Relaxed structures: C2/c Cu6Sn5(100) on R-3m LaSb5O12(10-14)

1 cell of Cu6Sn5(100) on 1 of LaSb5O12(10-14), with [010] along [1-210]; the film is strained by +2.1% and +0.7% in the plane and −1.0% along its normal. The learned potential PET-MAD placed the film on the substrate, for up to three pairs of terminations. DFT then relaxed up to 6 Å on each side of the interface, with the rest of the substrate held and the rest of the film rigid, and the same atoms of each slab alone.

The interface (36 Cu, 6 La, 72 O, 30 Sb and 30 Sn atoms), relaxed in r2SCAN+rVV10:
174
Lattice="7.285 0 0 0 10.0328 0 0 0 51.2" pbc="T T F"
O 6.77 6.853 6.859
Sb 1.395 6.345 7.142
O 0.045 0.133 7.76
Sb 0.007 2.056 7.827
O 6.149 7.578 7.944
O 1.693 7.929 8.193
O 1.347 5.138 8.731
O 1.456 2.24 9.133
O 5.78 2.18 9.09
O 5.606 5.07 9.129
Sb 0.101 8.704 9.057
La 3.761 3.837 9.338
O 3.626 1.197 10.093
Sb 7.187 5.265 10.237
O 5.926 9.453 10.229
O 0.037 7.252 10.443
O 1.364 9.505 10.366
Sb 5.441 1.246 10.827
Sb 1.82 1.316 10.867
O 3.579 5.37 11.232
Sb 3.642 7.369 11.233
O 4.994 3.119 11.417
O 2.269 3.16 11.418
O 7.256 1.448 11.579
La 0.008 8.916 12.545
O 5.054 0.375 12.564
O 2.187 0.461 12.622
Sb 3.637 3.921 12.615
O 5.095 7.429 12.565
O 2.218 7.477 12.592
O 0 6.421 13.564
O 2.272 4.724 13.768
O 5.013 4.724 13.768
Sb 3.642 0.519 13.972
O 3.642 2.501 13.97
Sb 1.821 6.568 14.313
Sb 5.464 6.568 14.313
O 0 0.602 14.656
Sb 0 2.583 14.655
O 1.371 8.411 14.858
O 5.914 8.411 14.858
O 3.642 6.715 15.062
O 1.438 2.691 16.014
O 5.847 2.691 16.014
La 3.642 4.196 16.032
Sb 0 9.213 16.032
O 1.438 5.702 16.051
O 5.847 5.702 16.051
O 3.642 1.678 17.003
O 1.371 10.014 17.206
O 5.914 10.014 17.206
Sb 0 5.809 17.41
O 0 7.791 17.409
Sb 1.821 1.825 17.751
Sb 5.464 1.825 17.751
O 3.642 5.891 18.094
Sb 3.642 7.873 18.093
O 2.272 3.668 18.297
O 5.013 3.668 18.297
O 0 1.972 18.5
O 2.204 0.959 19.489
O 5.081 0.959 19.489
Sb 3.642 4.47 19.471
O 2.204 7.98 19.452
O 5.081 7.98 19.452
La 0 9.486 19.471
O 0 6.968 20.441
O 2.272 5.271 20.645
O 5.013 5.271 20.645
Sb 3.642 1.066 20.848
O 3.642 3.048 20.847
Sb 1.821 7.114 21.19
Sb 5.464 7.114 21.19
O 0 1.149 21.532
Sb 0 3.13 21.531
O 1.371 8.958 21.735
O 5.914 8.958 21.735
O 3.642 7.261 21.938
O 5.862 3.233 22.906
O 1.437 3.253 22.885
La 3.651 4.756 22.948
O 1.437 6.237 22.924
O 5.851 6.265 22.941
Sb 0.002 9.761 22.887
O 3.635 2.205 23.872
O 1.363 0.544 24.053
O 5.928 0.515 24.079
Sb 0.015 6.351 24.271
O 0.064 8.338 24.286
Sb 1.82 2.397 24.621
Sb 5.449 2.364 24.644
O 3.609 6.448 25.089
Sb 3.705 8.422 25.14
O 2.233 4.237 25.188
O 4.922 4.178 25.164
O 7.28 2.471 25.38
La 0.086 10.031 26.201
O 2.204 1.444 26.303
O 5.112 1.418 26.369
Sb 3.592 4.985 26.445
O 5.301 8.453 26.397
O 2.28 8.596 26.507
O 5.156 5.615 27.412
O 2.252 5.867 27.644
Sb 3.626 1.522 27.699
O 3.514 3.465 27.687
Sb 5.896 7.306 27.975
Sn 2.22 7.803 28.455
O 4.234 7.803 28.97
Cu 1.666 4.776 29.211
Sn 0.184 2.579 29.296
Cu 1.288 0.139 29.375
Sn 4.107 4.387 30.239
Sn 6.215 9.669 30.253
Cu 5.113 1.98 30.519
Cu 5.002 6.885 30.595
Sn 0.295 6.093 31.135
Sn 2.608 1.046 31.389
Cu 1.633 3.725 31.431
Cu 1.273 8.738 31.488
Cu 5.086 0.512 32.521
Sn 6.574 3.059 32.493
Cu 5.174 5.522 32.544
Sn 3.601 8.069 32.536
Cu 6.29 8.075 32.468
Cu 3.907 3.008 32.57
Cu 1.636 2.349 33.582
Sn 2.652 5.079 33.591
Cu 1.236 7.365 33.576
Sn 0.248 0.051 33.655
Cu 5.129 4.109 34.55
Cu 5.084 9.124 34.551
Sn 3.977 1.562 34.767
Sn 6.236 6.581 34.767
Sn 0.334 3.619 35.545
Sn 2.593 8.636 35.543
Cu 1.486 1.075 35.759
Cu 1.441 6.09 35.759
Sn 6.282 0.143 36.693
Cu 5.281 2.816 36.745
Sn 3.931 5.159 36.693
Cu 4.931 7.832 36.745
Cu 0.272 2.173 37.833
Sn 2.899 2.173 37.832
Cu 1.464 4.684 37.834
Sn 0.027 7.189 37.833
Cu 2.655 7.19 37.833
Cu 1.465 9.698 37.834
Cu 5.279 1.533 38.922
Cu 4.932 6.549 38.922
Sn 6.282 4.203 38.975
Sn 3.93 9.22 38.975
Cu 1.427 3.31 39.894
Cu 1.5 8.326 39.895
Sn 0.303 0.716 40.145
Sn 2.624 5.731 40.144
Sn 3.898 2.783 40.83
Sn 6.316 7.8 40.828
Cu 5.112 0.233 41.105
Cu 5.098 5.251 41.105
Cu 1.595 1.973 42.009
Cu 1.336 6.991 42.009
Sn 0.183 4.186 42.16
Sn 2.747 9.204 42.159
Cu 3.844 1.383 43.098
Cu 4.94 3.711 43.107
Cu 6.37 6.401 43.1
Cu 5.277 8.728 43.107
Sn 6.437 1.251 43.277
Sn 3.777 6.265 43.274
Cu 1.562 0.606 44.02
Cu 1.368 5.62 44.018
Sn 2.464 3.245 44.365
Sn 0.469 8.262 44.362

The strained slab of C2/c Cu6Sn5(100) alone (36 Cu and 30 Sn atoms), relaxed in r2SCAN+rVV10:
66
Lattice="7.285 0 0 0 10.0328 0 0 0 28" pbc="T T F"
Sn 0.401 2.529 6.518
Sn 2.539 7.545 6.518
Cu 1.738 4.96 6.61
Cu 1.201 9.978 6.611
Sn 4.184 4.317 7.176
Sn 6.04 9.333 7.176
Cu 5.229 1.877 7.615
Cu 4.996 6.893 7.615
Sn 2.694 1.033 8.377
Sn 0.247 6.049 8.377
Cu 1.683 3.653 8.671
Cu 1.258 8.669 8.671
Cu 5.087 0.367 9.572
Sn 6.606 2.937 9.61
Cu 3.948 2.996 9.643
Cu 5.139 5.384 9.571
Sn 3.62 7.953 9.61
Cu 6.278 8.013 9.643
Sn 0.268 0 10.741
Cu 1.686 2.283 10.732
Sn 2.673 5.017 10.742
Cu 1.255 7.299 10.732
Cu 5.136 4.04 11.661
Cu 5.091 9.056 11.663
Sn 3.984 1.494 11.879
Sn 6.243 6.512 11.878
Sn 0.341 3.55 12.656
Sn 2.599 8.568 12.655
Cu 1.493 1.007 12.871
Cu 1.448 6.022 12.871
Sn 6.289 0.075 13.805
Sn 3.938 5.091 13.805
Cu 5.288 2.748 13.857
Cu 4.938 7.764 13.857
Cu 0.279 2.105 14.945
Sn 2.906 2.105 14.944
Cu 1.471 4.616 14.946
Sn 0.034 7.121 14.944
Cu 2.662 7.122 14.944
Cu 1.472 9.63 14.945
Cu 5.285 1.465 16.034
Cu 4.939 6.481 16.033
Sn 6.289 4.135 16.086
Sn 3.937 9.151 16.087
Cu 1.433 3.241 17.005
Cu 1.507 8.257 17.007
Sn 0.31 0.648 17.257
Sn 2.631 5.663 17.255
Sn 3.905 2.714 17.942
Sn 6.323 7.731 17.94
Cu 5.119 0.165 18.216
Cu 5.105 5.182 18.216
Cu 1.602 1.904 19.121
Cu 1.343 6.922 19.121
Sn 0.19 4.118 19.271
Sn 2.754 9.136 19.27
Cu 3.851 1.314 20.209
Cu 4.947 3.643 20.219
Cu 6.377 6.332 20.211
Cu 5.284 8.66 20.219
Sn 6.444 1.183 20.389
Sn 3.784 6.197 20.386
Cu 1.569 0.537 21.131
Cu 1.375 5.551 21.13
Sn 2.471 3.176 21.477
Sn 0.476 8.194 21.474

The interface (36 Cu, 6 La, 72 O, 30 Sb and 30 Sn atoms), relaxed in r2SCAN+rVV10:
174
Lattice="7.285 0 0 0 10.0328 0 0 0 51.2" pbc="T T F"
O 6.77 6.853 6.886
Sb 1.395 6.345 7.17
O 0.045 0.133 7.788
Sb 0.007 2.056 7.855
O 6.149 7.578 7.972
O 1.693 7.929 8.22
O 1.347 5.138 8.759
O 5.78 2.18 9.117
Sb 0.101 8.704 9.085
O 1.456 2.24 9.161
O 5.606 5.07 9.156
La 3.761 3.837 9.366
O 3.626 1.197 10.12
Sb 7.187 5.265 10.265
O 5.926 9.453 10.257
O 1.364 9.505 10.393
O 0.037 7.252 10.471
Sb 5.441 1.246 10.855
Sb 1.82 1.316 10.895
O 3.579 5.37 11.26
Sb 3.642 7.369 11.261
O 4.994 3.119 11.445
O 2.269 3.16 11.446
O 7.256 1.448 11.607
O 5.054 0.375 12.592
O 2.187 0.461 12.65
Sb 3.637 3.921 12.643
O 5.095 7.429 12.592
O 2.218 7.477 12.62
La 0.008 8.916 12.573
O 0 6.421 13.592
O 2.272 4.724 13.796
O 5.013 4.724 13.796
Sb 3.642 0.519 14
O 3.642 2.501 13.998
Sb 1.821 6.568 14.341
Sb 5.464 6.568 14.341
O 0 0.602 14.684
Sb 0 2.583 14.682
O 1.371 8.411 14.886
O 5.914 8.411 14.886
O 3.642 6.715 15.09
O 1.438 2.691 16.041
O 5.847 2.691 16.041
La 3.642 4.196 16.06
O 1.438 5.702 16.079
O 5.847 5.702 16.079
Sb 0 9.213 16.06
O 3.642 1.678 17.03
O 1.371 10.014 17.234
O 5.914 10.014 17.234
Sb 0 5.809 17.438
O 0 7.791 17.436
Sb 1.821 1.825 17.779
Sb 5.464 1.825 17.779
O 3.642 5.891 18.122
Sb 3.642 7.873 18.121
O 2.272 3.668 18.324
O 5.013 3.668 18.324
O 0 1.972 18.528
O 2.204 0.959 19.517
O 5.081 0.959 19.517
Sb 3.642 4.47 19.498
O 2.204 7.98 19.48
O 5.081 7.98 19.48
La 0 9.486 19.498
O 0 6.968 20.469
O 2.272 5.271 20.672
O 5.013 5.271 20.672
Sb 3.642 1.066 20.876
O 3.642 3.048 20.875
Sb 1.821 7.114 21.217
Sb 5.464 7.114 21.217
O 0 1.149 21.56
Sb 0 3.13 21.559
O 1.371 8.958 21.763
O 5.914 8.958 21.763
O 3.642 7.261 21.966
O 5.867 3.246 22.938
O 1.437 3.26 22.913
Sb 0.003 9.761 22.915
La 3.652 4.759 22.984
O 1.438 6.237 22.954
O 5.848 6.271 22.973
O 3.639 2.213 23.885
O 1.367 0.544 24.077
O 5.931 0.517 24.099
Sb 0.016 6.356 24.299
O 0.078 8.34 24.312
Sb 1.828 2.395 24.642
Sb 5.452 2.366 24.668
O 3.599 6.437 25.139
O 2.23 4.226 25.236
O 4.911 4.171 25.204
Sb 3.69 8.41 25.162
O 0.003 2.469 25.402
La 0.095 0.011 26.229
O 2.224 1.443 26.32
O 5.119 1.418 26.38
O 5.314 8.437 26.38
Sb 3.58 4.971 26.499
O 2.273 8.608 26.54
O 5.156 5.583 27.464
Sb 3.639 1.491 27.723
O 2.241 5.866 27.687
O 3.535 3.451 27.762
Sb 5.89 7.298 27.962
Sn 2.201 7.82 28.489
O 4.215 7.795 28.906
Sn 0.293 2.6 29.181
Cu 1.623 4.914 29.346
Cu 1.302 0.178 29.497
Sn 4.057 4.184 30.262
Sn 6.226 9.417 30.386
Cu 5.33 1.954 30.534
Cu 4.828 6.878 30.572
Sn 0.004 6.25 31.274
Sn 2.894 1.239 31.41
Cu 1.494 3.711 31.445
Cu 2.604 6.145 31.495
Cu 1.421 8.704 31.479
Cu 0.287 1.29 31.638
Cu 5.259 0.559 32.599
Cu 4.947 5.61 32.597
Sn 3.838 8.287 32.606
Sn 6.341 3.328 32.651
Cu 1.383 7.302 33.514
Cu 1.545 2.33 33.551
Sn 2.621 4.802 33.764
Sn 0.314 9.795 33.768
Sn 3.969 1.82 34.508
Sn 6.227 6.837 34.507
Cu 5.076 4.291 34.723
Cu 5.121 9.309 34.722
Cu 1.631 1.018 35.709
Sn 0.281 3.36 35.657
Cu 1.281 6.034 35.709
Sn 2.632 8.377 35.657
Cu 3.907 0.374 36.797
Sn 6.534 0.374 36.796
Cu 5.099 2.885 36.798
Sn 3.662 5.391 36.796
Cu 6.29 5.391 36.796
Cu 5.1 7.899 36.797
Sn 2.632 2.404 37.938
Cu 1.282 4.751 37.885
Sn 0.28 7.421 37.939
Cu 1.628 9.768 37.886
Cu 5.122 1.475 38.87
Cu 5.076 6.49 38.871
Sn 6.228 3.947 39.087
Sn 3.969 8.961 39.088
Sn 0.292 0.987 39.835
Sn 2.622 6.004 39.834
Cu 1.386 3.485 40.048
Cu 1.525 8.5 40.049
Sn 3.833 2.43 41.023
Sn 6.369 7.446 41.023
Cu 5.232 0.167 41.064
Cu 4.965 5.186 41.064
Cu 2.651 4.554 42.023
Cu 0.263 9.571 42.023
Cu 1.336 2.034 42.056
Cu 1.579 7.048 42.058
Sn 7.271 4.425 42.383
Sn 2.929 9.437 42.385
Cu 4.784 3.779 43.142
Cu 5.42 8.794 43.144
Sn 6.072 1.479 43.414
Sn 4.128 6.494 43.417
Cu 1.259 0.628 44.054
Cu 1.659 5.643 44.057
Sn 2.396 3.051 44.358
Sn 0.526 8.07 44.36

The strained slab of C2/c Cu6Sn5(100) alone (36 Cu and 30 Sn atoms), relaxed in r2SCAN+rVV10:
66
Lattice="7.285 0 0 0 10.0328 0 0 0 28.8" pbc="T T F"
Sn 0.751 2.645 6.863
Sn 2.349 7.662 6.864
Cu 1.364 0.07 7.179
Cu 1.734 5.087 7.179
Sn 4.197 4.233 7.745
Sn 6.186 9.249 7.746
Cu 5.509 1.965 8.107
Cu 4.873 6.982 8.108
Sn 3.022 1.271 8.881
Sn 0.074 6.286 8.881
Cu 0.334 1.168 9.19
Cu 1.663 3.712 9.181
Cu 2.762 6.184 9.19
Cu 1.431 8.728 9.181
Cu 5.328 0.501 10.133
Cu 5.052 5.516 10.132
Sn 6.462 3.272 10.226
Sn 3.918 8.29 10.225
Cu 1.635 2.254 11.158
Cu 1.46 7.27 11.158
Sn 2.716 4.759 11.391
Sn 0.378 9.775 11.391
Sn 4.06 1.781 12.11
Sn 6.319 6.798 12.108
Cu 5.167 4.253 12.325
Cu 5.212 9.27 12.324
Cu 1.722 0.979 13.31
Sn 0.372 3.321 13.258
Cu 1.373 5.995 13.311
Sn 2.723 8.338 13.259
Cu 3.998 0.335 14.399
Sn 6.625 0.335 14.398
Cu 5.19 2.846 14.399
Sn 3.753 5.352 14.398
Cu 6.381 5.352 14.398
Cu 5.191 7.86 14.399
Sn 2.723 2.365 15.54
Cu 1.373 4.712 15.487
Sn 0.371 7.382 15.541
Cu 1.72 9.729 15.487
Cu 5.213 1.436 16.472
Cu 5.167 6.451 16.473
Sn 6.32 3.908 16.689
Sn 4.06 8.922 16.689
Sn 0.383 0.948 17.437
Sn 2.713 5.965 17.435
Cu 1.477 3.446 17.65
Cu 1.616 8.461 17.651
Sn 3.924 2.391 18.625
Sn 6.46 7.408 18.625
Cu 5.323 0.128 18.666
Cu 5.056 5.147 18.666
Cu 2.742 4.515 19.624
Cu 0.354 9.532 19.625
Cu 1.427 1.996 19.657
Cu 1.67 7.009 19.66
Sn 0.077 4.386 19.985
Sn 3.02 9.398 19.987
Cu 4.875 3.74 20.744
Cu 5.511 8.755 20.746
Sn 6.163 1.44 21.015
Sn 4.219 6.455 21.019
Cu 1.35 0.589 21.656
Cu 1.75 5.604 21.659
Sn 2.487 3.012 21.959
Sn 0.618 8.032 21.961

The interface (36 Cu, 6 La, 72 O, 30 Sb and 30 Sn atoms), relaxed in r2SCAN+rVV10:
174
Lattice="7.285 0 0 0 10.0328 0 0 0 50.4" pbc="T T F"
O 6.77 6.853 6.579
Sb 1.395 6.345 6.863
O 0.045 0.133 7.481
Sb 0.007 2.056 7.548
O 6.149 7.578 7.665
O 1.693 7.929 7.913
O 1.347 5.138 8.452
O 5.78 2.18 8.81
O 5.606 5.07 8.849
Sb 0.101 8.704 8.778
O 1.456 2.24 8.854
La 3.761 3.837 9.059
O 3.626 1.197 9.813
O 5.926 9.453 9.95
Sb 7.187 5.265 9.958
O 1.364 9.505 10.086
O 0.037 7.252 10.164
Sb 5.441 1.246 10.548
Sb 1.82 1.316 10.588
O 3.579 5.37 10.953
Sb 3.642 7.369 10.954
O 4.994 3.119 11.138
O 2.269 3.16 11.139
O 7.256 1.448 11.3
O 5.054 0.375 12.285
O 2.187 0.461 12.343
Sb 3.637 3.921 12.336
O 5.095 7.429 12.285
O 2.218 7.477 12.313
La 0.008 8.916 12.266
O 0 6.421 13.285
O 2.272 4.724 13.489
O 5.013 4.724 13.489
Sb 3.642 0.519 13.692
O 3.642 2.501 13.691
Sb 1.821 6.568 14.034
Sb 5.464 6.568 14.034
O 0 0.602 14.377
Sb 0 2.583 14.375
O 1.371 8.411 14.579
O 5.914 8.411 14.579
O 3.642 6.715 14.783
O 1.438 2.691 15.734
O 5.847 2.691 15.734
La 3.642 4.196 15.753
O 1.438 5.702 15.772
O 5.847 5.702 15.772
Sb 0 9.213 15.753
O 3.642 1.678 16.723
O 1.371 10.014 16.927
O 5.914 10.014 16.927
Sb 0 5.809 17.131
O 0 7.791 17.13
Sb 1.821 1.825 17.472
Sb 5.464 1.825 17.472
O 3.642 5.891 17.815
Sb 3.642 7.873 17.814
O 2.272 3.668 18.017
O 5.013 3.668 18.017
O 0 1.972 18.221
O 2.204 0.959 19.21
O 5.081 0.959 19.21
Sb 3.642 4.47 19.191
O 2.204 7.98 19.173
O 5.081 7.98 19.173
La 0 9.486 19.191
O 0 6.968 20.162
O 2.272 5.271 20.365
O 5.013 5.271 20.365
Sb 3.642 1.066 20.569
O 3.642 3.048 20.568
Sb 1.821 7.114 20.91
Sb 5.464 7.114 20.91
O 0 1.149 21.253
Sb 0 3.13 21.252
O 1.371 8.958 21.455
O 5.914 8.958 21.455
O 3.642 7.261 21.659
O 1.447 3.25 22.6
O 5.876 3.258 22.637
O 1.436 6.242 22.648
Sb 0.002 9.762 22.607
La 3.654 4.763 22.681
O 5.848 6.266 22.663
O 3.656 2.217 23.582
O 1.374 0.534 23.77
O 5.937 0.528 23.793
Sb 0.012 6.353 23.994
O 0.042 8.339 24.007
Sb 1.839 2.388 24.33
Sb 5.467 2.377 24.367
O 3.603 6.447 24.815
O 2.256 4.219 24.914
O 4.938 4.182 24.92
Sb 3.696 8.422 24.864
O 0.019 2.472 25.095
La 0.094 10.032 25.917
O 2.245 1.45 26.013
O 5.141 1.435 26.087
Sb 3.588 4.987 26.184
O 5.266 8.504 26.155
O 2.231 8.589 26.189
O 5.106 5.709 27.158
O 2.181 5.803 27.333
Sb 3.659 1.5 27.421
O 3.591 3.468 27.479
Sb 5.828 7.396 27.778
Sn 2.019 7.742 28.112
O 4.052 7.853 28.703
Sn 0.223 2.451 28.823
Cu 1.269 4.937 28.943
Cu 1.547 0.192 29.166
Sn 3.684 4.199 29.855
Cu 5.154 1.944 30.114
Cu 6.272 4.369 30.139
Sn 6.483 9.626 30.085
Cu 4.882 6.663 30.201
Cu 3.837 9.374 30.16
Sn 0.253 6.457 31.023
Cu 1.274 3.779 31.125
Sn 2.669 1.482 31.155
Cu 1.569 8.797 31.199
Cu 5.061 0.442 32.154
Cu 5.078 5.416 32.186
Sn 6.265 2.924 32.39
Sn 3.865 7.919 32.365
Sn 2.55 4.991 33.086
Sn 0.253 10.009 33.112
Cu 1.444 2.412 33.306
Cu 1.383 7.419 33.303
Sn 3.883 1.5 34.239
Sn 6.234 6.517 34.24
Cu 4.884 4.173 34.292
Cu 5.233 9.19 34.292
Cu 1.416 1.025 35.38
Cu 2.607 3.531 35.379
Sn 7.264 3.53 35.379
Cu 1.417 6.039 35.38
Cu 0.224 8.547 35.38
Sn 2.851 8.547 35.379
Sn 6.234 0.544 36.521
Cu 4.884 2.89 36.468
Sn 3.882 5.561 36.522
Cu 5.231 7.907 36.468
Cu 1.393 4.63 37.454
Cu 1.439 9.648 37.453
Sn 2.546 2.087 37.67
Sn 0.287 7.101 37.67
Sn 6.187 4.142 38.446
Sn 3.929 9.157 38.448
Cu 5.036 1.596 38.663
Cu 5.08 6.614 38.662
Sn 0.2 0.601 39.616
Cu 1.192 3.331 39.593
Sn 2.637 5.617 39.615
Cu 1.64 8.346 39.594
Cu 5.001 0.218 40.747
Cu 6.189 2.658 40.69
Cu 5.116 5.236 40.748
Cu 3.929 7.676 40.69
Sn 3.543 2.69 40.771
Sn 6.576 7.707 40.773
Cu 1.159 1.989 41.69
Cu 1.677 7.004 41.69
Sn 0.2 4.58 42.001
Sn 2.634 9.595 42.005
Cu 4.929 3.786 42.75
Cu 5.189 8.804 42.752
Sn 5.907 1.338 43.108
Sn 4.204 6.357 43.11
Cu 1.06 0.642 43.715
Cu 1.767 5.659 43.717
Sn 2.508 3.051 43.8
Sn 0.326 8.069 43.803

The strained slab of C2/c Cu6Sn5(100) alone (36 Cu and 30 Sn atoms), relaxed in r2SCAN+rVV10:
66
Lattice="7.285 0 0 0 10.0328 0 0 0 28" pbc="T T F"
Sn 0.508 2.477 6.551
Sn 2.404 7.493 6.551
Cu 1.535 0.077 6.902
Cu 1.378 5.093 6.902
Sn 3.775 4.371 7.545
Sn 6.423 9.388 7.545
Cu 5.257 1.961 7.804
Cu 6.367 4.284 7.802
Cu 4.941 6.976 7.804
Cu 3.831 9.299 7.802
Sn 2.74 1.461 8.79
Sn 0.174 6.478 8.791
Cu 1.341 3.718 8.91
Cu 1.573 8.735 8.91
Cu 5.119 0.402 9.773
Cu 5.079 5.418 9.774
Sn 6.3 2.906 10.085
Sn 3.898 7.923 10.085
Sn 2.618 4.992 10.754
Sn 0.295 10.009 10.755
Cu 1.498 2.393 11.015
Cu 1.415 7.41 11.015
Sn 3.923 1.493 11.914
Sn 6.275 6.51 11.914
Cu 4.924 4.166 11.966
Cu 5.274 9.183 11.966
Cu 1.456 1.018 13.055
Sn 0.02 3.523 13.054
Cu 2.647 3.524 13.053
Cu 1.457 6.032 13.054
Cu 0.264 8.54 13.054
Sn 2.892 8.54 13.053
Cu 4.925 2.883 14.142
Cu 5.271 7.9 14.143
Sn 6.274 0.537 14.196
Sn 3.922 5.554 14.196
Cu 1.434 4.623 15.129
Cu 1.479 9.641 15.127
Sn 2.586 2.08 15.345
Sn 0.327 7.094 15.345
Sn 6.228 4.135 16.121
Sn 3.969 9.15 16.122
Cu 5.076 1.589 16.337
Cu 5.121 6.607 16.337
Sn 0.24 0.594 17.291
Cu 1.232 3.324 17.267
Sn 2.677 5.61 17.29
Cu 1.68 8.339 17.268
Cu 5.041 0.211 18.422
Sn 3.583 2.683 18.446
Cu 6.23 2.651 18.364
Cu 5.156 5.229 18.423
Cu 3.97 7.669 18.365
Sn 6.617 7.7 18.448
Cu 1.199 1.982 19.365
Cu 1.717 6.997 19.364
Sn 0.24 4.573 19.675
Sn 2.674 9.588 19.68
Cu 4.969 3.779 20.425
Cu 5.229 8.797 20.426
Sn 5.947 1.331 20.782
Sn 4.245 6.35 20.784
Cu 1.101 0.635 21.39
Cu 1.807 5.652 21.391
Sn 2.548 3.044 21.475
Sn 0.366 8.062 21.477
